Relaxed structures: amorphous Ta67Ti25Sr8 oxide

A learned potential made each cell by melting and quenching, and DFT then relaxed it at 0 K.

A cell of the glass, with its volume free (O68Sr2Ta20Ti8), relaxed in r2SCAN+rVV10:
98
Lattice="10.8486 0 0 0 10.8486 0 0 0 10.8486" pbc="T T T"
O 7.569 7.951 0.086
O 3.227 6.828 0.157
Ta 9.076 8.947 0.442
O 3.257 1.159 0.674
Ta 7.633 1.38 0.659
Ta 1.231 7.042 0.796
Ta 2.326 10.298 0.861
O 5.938 6.013 1.019
O 6.081 2.649 1.09
Ta 4.082 2.81 1.119
O 8.823 10.698 1.098
O 10.339 7.826 1.247
O 0.03 3.815 1.545
O 4.762 8.329 1.739
Ta 4.31 6.45 1.812
O 6.441 0.086 2.01
O 3.866 4.535 1.97
O 2.017 8.685 1.991
O 2.06 6.16 2.272
O 1.271 0.143 2.401
O 8.163 2.169 2.459
O 2.444 2.681 2.498
O 3.644 10.449 2.817
Ta 5.519 9.633 2.881
O 4.745 2.007 2.963
Sr 10.472 1.876 3.099
Ti 1.958 4.449 3.126
Ta 6.542 2.607 3.32
O 6.805 8.259 3.422
O 8.458 6.038 3.491
O 4.757 6.507 3.712
O 6.416 4.363 3.796
O 0.28 4.872 3.839
Ta 1.631 9.428 3.827
Ta 3.127 1.355 3.933
O 10.825 8.456 3.927
Ti 6.729 6.514 3.987
O 2.89 4.867 4.541
O 2.608 8.008 4.548
O 1.537 2.175 4.675
O 5.456 10.228 4.74
Ta 9.73 5.613 4.827
O 8.296 10.312 4.928
O 0.202 10.565 4.937
O 6.813 1.778 4.981
O 2.552 10.74 5.067
O 4.156 2.036 5.363
Ta 9.706 9.162 5.419
O 8.719 4.186 5.502
Ta 3.375 6.502 5.58
O 10.101 1.991 5.657
O 9.471 7.276 5.734
O 6.76 6.537 5.784
Ti 6.703 10.819 5.815
Ti 0.829 1.15 6.114
Sr 6.467 4.019 6.31
O 4.561 7.842 6.343
O 10.789 4.924 6.519
O 1.9 6.445 6.652
O 4.394 5.31 6.834
O 7.115 9.209 6.835
Ta 9.657 3.256 7.118
Ti 4.066 1.735 7.164
O 2.247 2.261 7.222
O 10.221 9.436 7.168
O 5.553 0.472 7.371
Ta 6.159 7.721 7.357
O 1.389 10.762 7.624
O 8.028 2.881 7.72
O 4.864 3.111 7.88
O 10.785 1.808 7.952
Ta 0.75 5.665 8.146
O 2.539 8.561 8.269
O 0.174 7.391 8.445
O 7.407 6.79 8.517
Ta 0.71 9.267 8.629
O 10.278 4.314 8.736
O 2.425 5.028 8.715
O 5.324 9.019 8.749
Ta 4.331 4.79 8.751
O 3.558 0.95 8.904
O 4.764 6.733 8.923
Ta 1.577 1.573 8.988
Ti 5.131 10.771 9.201
O 6.157 4.679 9.477
Ti 3.657 8.158 9.578
O 9.889 9.38 9.73
O 6.554 0.588 10.11
O 1.195 0.029 10.16
O 1.015 2.838 10.167
O 3.884 3.597 10.295
Ta 7.196 6.034 10.293
O 0.61 5.735 10.486
O 1.59 8.598 10.494
O 3.912 9.784 10.573
O 8.949 2.421 10.748
Ti 10.282 3.906 10.795
O 8.712 5.194 10.801

A cell of the glass, with its volume free (O67Sr3Ta20Ti7), relaxed in r2SCAN+rVV10:
97
Lattice="11.0975 0 0 0 11.0975 0 0 0 11.0975" pbc="T T T"
O 5.123 2.219 0.098
O 9.977 4.45 0.433
O 7.028 4.513 0.378
O 3.355 8.716 0.674
Ta 6.331 0.718 0.928
O 3.814 4.315 1.229
O 8.067 7.088 1.191
Ti 8.61 8.997 1.158
O 10.38 9.424 1.178
O 1.591 10.887 1.236
O 7.5 10.42 1.325
O 5.803 8.083 1.352
Ta 10.963 0.187 1.675
Sr 2.989 1.763 1.708
O 10.586 2.19 1.788
O 4.809 10.899 1.805
O 7.107 1.908 1.995
Ta 4.155 9.11 2.464
O 5.687 5.665 2.624
O 3.378 7.084 2.569
Ta 3.772 5.353 2.893
Ta 6.806 7.174 3.004
O 9.477 11.014 3.025
O 8.089 8.725 3.076
O 8.375 5.969 3.44
O 0.789 0.766 3.505
O 4.398 2.798 3.486
O 2.822 9.645 3.611
Sr 8.779 2.33 3.697
O 5.419 8.452 3.678
O 2.113 4.744 3.79
Ta 8.789 9.986 4.492
O 7.517 0.407 4.824
O 6.915 3.956 4.784
O 4.291 5.174 4.823
O 9.932 8.37 4.887
Ta 5.146 3.395 5.015
O 6.635 6.787 5.002
Ti 8.083 5.426 5.091
O 2.034 7.268 5.17
O 4.82 10.54 5.166
Ta 0.648 0.57 5.32
O 9.456 4.179 5.385
Ti 3.02 9.949 5.476
Ta 2.146 5.423 5.614
O 9.993 10.942 5.648
O 7.37 9.251 5.659
O 1.062 9.642 5.705
O 0.24 5.801 5.845
O 2.506 0.568 5.866
O 0.175 2.264 5.904
Ta 0.281 7.857 5.917
O 5.745 1.833 6.167
Ta 6.26 10.896 6.195
O 4.001 3.463 6.621
O 8.412 6.477 6.66
Ti 6.911 7.622 6.721
Ta 10.554 3.86 6.912
O 3.392 9.036 6.947
O 1.477 4.099 7.129
O 3.212 6.033 7.076
O 9.087 2.623 7.459
O 5.967 9.311 7.535
O 10.905 7.894 7.711
O 7.798 0.097 7.792
O 5.727 6.594 7.759
O 4.93 0.361 7.943
Ta 4.706 2.289 7.925
O 10.159 5.242 8.105
O 8.108 8.331 8.159
Ti 9.396 6.849 8.529
Ti 3.978 9.73 8.534
O 6.464 2.8 8.583
O 2.985 2.126 8.726
Ta 4.134 6.097 8.664
Ta 8.02 1.836 8.75
O 0.035 3.036 8.951
Ta 1.85 3.599 9.113
Ta 7.207 9.805 9.107
O 4.571 4.111 9.216
O 3.67 7.85 9.275
O 2.621 10.368 9.298
O 7.955 5.845 9.369
O 2.34 5.356 9.467
O 5.528 9.449 10.027
O 7.104 0.516 10.135
O 8.835 2.553 10.236
O 9.984 6.953 10.302
O 8.366 9.193 10.432
O 4.96 6.127 10.615
Sr 1.14 8.967 10.556
O 10.597 0.718 10.913
Ta 10.634 2.674 11.017
O 1.486 3.013 10.964
Ti 4.777 7.977 10.965
Ta 5.259 4.136 11.076
Ta 8.643 5.711 11.075

A cell of the glass, with its volume free (O68Sr2Ta20Ti8), relaxed in r2SCAN+rVV10:
98
Lattice="10.9537 0 0 0 10.9537 0 0 0 10.9537" pbc="T T T"
O 4.991 1.284 0.092
Ta 4.644 8.247 0.236
Ta 6.182 2.942 0.326
O 2.572 0.864 0.393
O 9.261 6.696 0.549
Ta 0.754 3.686 0.644
O 1.58 5.569 0.558
O 0.129 10.218 0.612
Ta 10.146 8.536 0.768
Ta 3.598 5.105 0.928
O 2.656 3.391 1.074
O 7.894 2.487 1.242
O 0.319 1.895 1.292
O 3.312 8.052 1.695
O 5.806 8.679 1.685
Ti 3.829 1.376 1.901
O 5.192 5.56 1.894
O 5.407 2.462 2.149
O 0.319 7.569 2.098
O 7.182 10.807 2.094
O 10.943 4.484 2.253
Ti 0.955 5.984 2.504
O 9.269 9.109 2.512
O 4.095 10.698 2.549
Ta 7.849 1.423 2.759
O 2.756 5.369 2.809
O 2.385 1.731 3.019
O 7.451 7.136 2.98
Ta 7.251 9.057 2.99
Ti 0.651 1.373 3.119
O 9.535 0.873 3.247
Ta 4.001 8.868 3.332
O 0.712 10.53 3.496
Ta 6.15 5.886 3.556
O 7.056 4.224 3.763
O 4.422 6.965 3.949
O 5.769 9.272 4.198
Ta 10.121 9.765 4.288
O 7.095 1.66 4.499
O 0.194 2.587 4.463
O 1.098 6.002 4.541
O 4.791 4.602 4.629
O 2.714 8.964 4.561
O 8.198 9.802 4.606
Ta 3.107 5.547 4.792
O 4.436 2.057 4.913
O 10.545 8.083 4.96
Ta 6.017 3.124 5.106
O 6.472 6.5 5.375
O 2.528 3.953 5.647
Ti 0.978 2.931 5.988
Ta 10.77 6.403 6.038
O 10.586 10.649 6.018
O 1.978 1.371 6.296
O 8.971 6.159 6.256
Sr 6.562 10.395 6.31
O 3.35 6.469 6.44
O 7.007 4.139 6.542
Ta 3.831 1.43 6.667
O 4.155 10.612 6.677
O 0.231 4.612 6.808
Sr 1.976 9.489 6.808
O 5.776 2.117 6.9
Ta 7.144 6.269 7.081
O 8.211 1.287 7.169
O 6.871 8.142 7.343
O 10.762 2.247 7.409
O 0.515 7.443 7.404
Ta 9.768 0.399 7.632
Ti 7.301 2.752 7.894
O 9.008 9.682 7.977
O 5.555 5.722 8.082
Ta 3.741 6.296 8.34
O 8.77 3.856 8.493
O 3.75 1.763 8.557
Ti 10.591 3.718 8.63
O 2.764 7.855 8.626
O 2.323 5.237 8.791
O 8.156 6.586 8.84
O 6.529 10.38 8.89
O 10.635 5.611 9.119
Ti 1.044 6.827 9.145
Ta 7.486 8.898 9.119
O 1.749 10.882 9.117
O 10.052 0.774 9.476
O 6.718 2.39 9.514
O 0.934 2.733 9.824
Ti 3.743 0.555 9.93
O 6.151 7.886 10.099
O 4.076 9.707 10.245
Ta 8.743 5.448 10.266
O 0.415 7.979 10.295
Ta 0.746 0.683 10.478
O 3.934 6.513 10.51
O 9.992 3.968 10.675
O 8.648 9.096 10.685
O 4.704 4.027 10.773
O 7.226 4.64 10.952

A cell of the glass, with its volume free (O67Sr3Ta20Ti7), relaxed in r2SCAN+rVV10:
97
Lattice="10.8907 0 0 0 10.8907 0 0 0 10.8907" pbc="T T T"
O 6.429 3.395 0.243
Ta 2.849 9.213 0.208
O 0.151 3.515 0.294
O 3.019 1.785 0.536
O 8.734 7.846 0.549
O 4.512 10.062 0.686
Ti 4.759 2.43 0.872
O 1.905 10.578 1.382
O 4.655 6.192 1.496
O 7.007 10.458 1.542
O 9.687 0.027 1.556
O 2.053 3.982 1.67
O 10.556 5.622 1.698
O 2.916 8.246 1.943
O 5.227 1.315 2.203
Ti 9.657 7.58 2.156
O 4.572 3.697 2.267
Sr 6.895 4.533 2.432
O 0.088 8.821 2.363
O 0.292 1.82 2.455
Ta 0.128 3.697 2.487
O 5.526 8.374 2.528
Ta 5.273 10.356 2.541
Ta 0.507 10.695 2.523
O 7.853 6.674 2.717
Ti 8.256 10.79 2.702
O 7.792 1.691 3.116
Ta 3.925 7.298 3.243
O 8.642 8.948 3.177
O 9.293 3.741 3.386
Ta 3.087 3.821 3.465
O 3.013 5.737 3.601
O 2.855 1.922 3.699
O 3.794 10.283 3.707
Ta 7.027 7.916 3.829
O 10.148 6.734 3.879
O 1.146 3.968 4
O 6.535 10.021 4.166
O 1.114 10.646 4.34
O 5.552 6.726 4.365
O 9.347 0.414 4.598
Ta 8.521 2.463 4.688
Ta 2.757 0.524 4.977
O 7.041 3.716 5.03
O 3.174 7.997 4.958
O 4.281 3.729 5.063
O 7.939 7.536 5.484
O 4.734 0.958 5.584
Ta 9.872 6.965 5.614
O 7.184 1.431 5.887
O 10.039 2.643 5.88
Ta 5.578 2.66 5.916
O 0.783 6.362 6.112
O 10.387 8.786 6.129
O 1.865 1.745 6.201
Ti 6.192 10.523 6.316
Ta 9.64 10.477 6.266
O 9.132 5.421 6.475
O 2.763 10.206 6.542
O 5.231 8.808 6.634
Ta 3.348 8.47 6.744
O 7.946 10.016 6.796
Sr 6.087 6.354 7.06
O 1.623 4.109 7.25
Ta 0.523 2.51 7.269
O 3.502 6.458 7.318
O 10.52 0.645 7.552
O 5.347 2.925 7.718
Ta 1.69 5.924 7.663
O 5.761 0.158 7.928
O 1.7 8.044 7.934
O 10.103 3.579 8.373
O 7.295 4.273 8.392
Ta 8.964 5.09 8.36
O 8.088 6.936 8.504
O 10.809 6.29 8.664
O 1.332 2.17 9.144
O 9.669 9.187 9.137
Ti 0.419 8.37 9.299
O 3.797 9.558 9.265
O 8.016 1.675 9.351
Ta 6.561 2.695 9.375
O 5.443 6.207 9.562
Ti 5.312 10.414 9.637
O 1.841 5.116 9.831
Ti 8.171 8.238 9.776
O 6.712 9.271 9.788
O 1.282 9.766 10.013
Sr 10.149 0.759 10.059
O 5.286 1.378 10.143
O 9.11 5.255 10.321
O 3.9 3.897 10.437
O 3.002 7.424 10.421
Ta 2.066 3.152 10.619
Ta 0.018 5.533 10.706
Ta 4.085 5.88 10.66
O 0.406 7.41 10.885

A cell of the glass, with its volume free (O68Sr2Ta20Ti8), relaxed in r2SCAN+rVV10:
98
Lattice="11.0919 0 0 0 11.0919 0 0 0 11.0919" pbc="T T T"
O 3.113 0.507 0.064
O 0.771 10.182 0.398
Ta 2.515 7.141 0.494
O 5.045 3.405 0.889
Ti 6.807 3.956 0.89
O 6.948 5.777 0.868
O 7.147 10.949 0.867
O 0.113 3.779 1.067
Ta 10.462 0.29 1.174
O 8.544 3.171 1.196
O 9.26 7.582 1.193
O 4.525 10.192 1.645
Ta 2.591 10.579 1.596
O 2.692 3.359 1.755
O 1.144 0.983 1.851
O 2.205 8.657 1.882
O 3.367 6.442 2.154
Ti 1.066 2.857 2.285
Ti 6.141 10.428 2.349
O 6.959 8.768 2.439
O 9.819 9.975 2.357
O 9.943 1.559 2.591
O 6.822 3.706 2.781
O 0.699 6.379 2.86
Ta 8.751 8.508 2.886
Ta 8.427 2.675 3.13
O 7.112 0.997 3.219
Sr 4.496 4.254 3.415
O 2.855 11.025 3.42
O 9.437 4.185 3.565
Ta 2.281 7.336 3.598
O 9.168 6.877 3.8
O 0.922 3.682 3.909
Ti 10.461 5.648 3.891
O 3.615 8.528 4.16
O 5.564 10.474 4.219
O 8.512 9.229 4.614
O 5.526 2.616 4.841
O 2.736 5.835 4.796
O 1.003 8.164 4.851
Ta 6.431 0.948 5.08
O 8.486 2.114 5.067
Ta 3.627 10.24 5.088
O 3.05 3.108 5.356
Ta 1.695 4.442 5.531
O 11.023 5.375 5.646
O 4.491 0.677 5.919
O 1.934 10.393 5.972
O 7.814 11.084 6.158
Ti 9.5 1.24 6.374
O 10.303 10.557 6.439
O 4.282 9.135 6.544
Ta 8.661 9.298 6.491
O 0.053 2.253 6.585
Ta 0.738 9.009 6.581
Ta 4.46 2.595 6.697
O 4.758 4.571 6.728
O 10.121 8.028 6.7
O 7.413 7.823 6.77
O 6.312 1.819 6.929
O 1.739 4.303 7.432
O 2.051 7.89 7.44
O 2.953 1.827 7.719
O 7.329 4.251 7.776
Sr 9.557 5.628 7.837
O 8.873 1.857 7.919
O 5.074 6.966 8.028
Ta 0.98 2.659 8.185
Ta 3.728 8.51 8.232
Ta 5.657 5.049 8.349
O 8.089 9.606 8.399
Ta 7.134 2.354 8.633
O 5.17 3.014 8.604
Ta 6.755 8.115 8.562
O 0.342 9.397 8.583
O 2.955 10.158 8.779
O 5.422 9.364 8.9
O 0.939 0.948 9.083
O 10.763 3.545 9.179
O 7.16 6.3 9.208
Ti 2.689 0.724 9.377
O 6.891 0.698 9.482
O 9.551 7.585 9.556
O 2.485 2.81 9.898
O 4.609 5.049 9.955
O 7.264 3.375 10.231
O 3.51 7.829 10.217
Ta 10.79 8.885 10.182
Ti 7.608 10.36 10.357
O 7.241 8.456 10.521
O 9.301 5.193 10.559
O 9.445 10.204 10.793
O 0.799 7.548 10.945
O 10.009 1.571 10.963
Ti 9.929 3.444 10.959
Ta 3.439 3.906 11.012
Ta 8.271 6.713 10.958
O 2.236 5.341 11.071

A cell of the glass, with its volume free (O67Sr3Ta20Ti7), relaxed in r2SCAN+rVV10:
97
Lattice="11.0776 0 0 0 11.0776 0 0 0 11.0776" pbc="T T T"
Ta 3.941 8.825 0.105
O 9.551 6.013 0.747
O 3.176 10.457 0.692
O 8.545 2.621 1.037
O 5.552 9.005 1.144
Ta 6.892 1.696 1.257
O 7.232 10.895 1.351
O 3.472 7.464 1.599
O 3.673 4.443 1.707
Sr 7.427 5.4 1.727
Ta 2.469 5.935 1.678
O 8.324 8.39 1.767
O 6.084 3.393 1.911
O 0.827 6.837 1.906
Ta 10.166 7.523 1.866
Ti 3.345 0.538 2.114
O 5.018 1.248 2.072
O 10.455 0.925 2.346
O 10.771 9.273 2.543
Ta 6.825 9.233 2.563
O 2.785 2.167 2.72
Ti 9.294 2.351 2.709
Ta 4.471 3.185 2.897
O 7.659 1.718 3.165
O 9.507 4.081 3.189
O 6.305 7.467 3.29
O 1.974 5.171 3.54
O 9.647 6.645 3.453
O 3.235 10.526 3.494
Ta 10.114 10.642 3.628
O 8.34 10.116 3.745
O 4.861 4.777 3.929
O 5.748 10.035 4.014
O 7.35 5.383 4.277
O 9.803 1.453 4.731
O 4.914 2.249 4.732
Ta 9.146 5.239 4.728
Ta 5.587 6.345 4.7
O 4.345 7.9 4.901
Ta 4.122 9.885 5.066
Sr 7.266 0.712 5.331
Ta 1.754 4.87 5.327
O 2.253 8.998 5.298
O 10.87 10.124 5.283
O 10.976 4.234 5.423
O 2.502 3.151 5.827
O 3.557 5.763 5.835
O 2.776 0.263 5.911
O 8.554 3.64 5.866
O 1.193 6.554 6.047
O 9.151 6.69 6.043
Ti 9.938 2.63 6.146
Ta 3.836 1.863 6.232
O 6.405 6.606 6.335
O 5.165 0.037 6.386
Ta 2.844 7.454 6.45
Ti 1.209 10.244 6.367
O 7.2 9.267 6.626
O 4.067 9.048 7.008
Ta 7.96 7.58 7.203
O 0.694 0.582 7.413
O 9.08 1.299 7.48
O 1.229 8.905 7.656
O 10.815 2.983 7.825
O 4.439 2.335 7.879
Ta 5.646 9.699 7.915
O 6.936 2.971 8.162
O 3.013 6.948 8.246
O 1.89 4.551 8.333
O 5.053 5.127 8.474
O 7.959 5.991 8.505
O 6.336 7.997 8.522
O 9.153 8.204 8.589
O 6.837 10.996 8.659
Ta 10.655 1.082 8.888
Ti 7.67 1.528 8.857
O 0.106 6.714 9.105
Ti 0.384 3.893 9.219
Ti 5.488 3.353 9.365
Ta 3.238 5.365 9.376
Ta 0.562 8.54 9.448
O 10.917 10.364 9.542
Ta 6.246 6.273 9.627
O 4.677 9.603 9.594
O 9.891 4.609 9.745
Ta 9.404 6.457 9.919
O 9.049 1.082 10.007
O 0.584 2.251 10.026
O 3.847 3.672 10.106
O 6.361 1.922 10.447
O 4.56 6.877 10.386
O 2.106 8.471 10.422
O 6.473 4.624 10.528
Sr 8.352 9.698 10.535
O 7.577 7.112 10.719
O 2.071 5.546 10.922
O 10.277 8.191 10.937
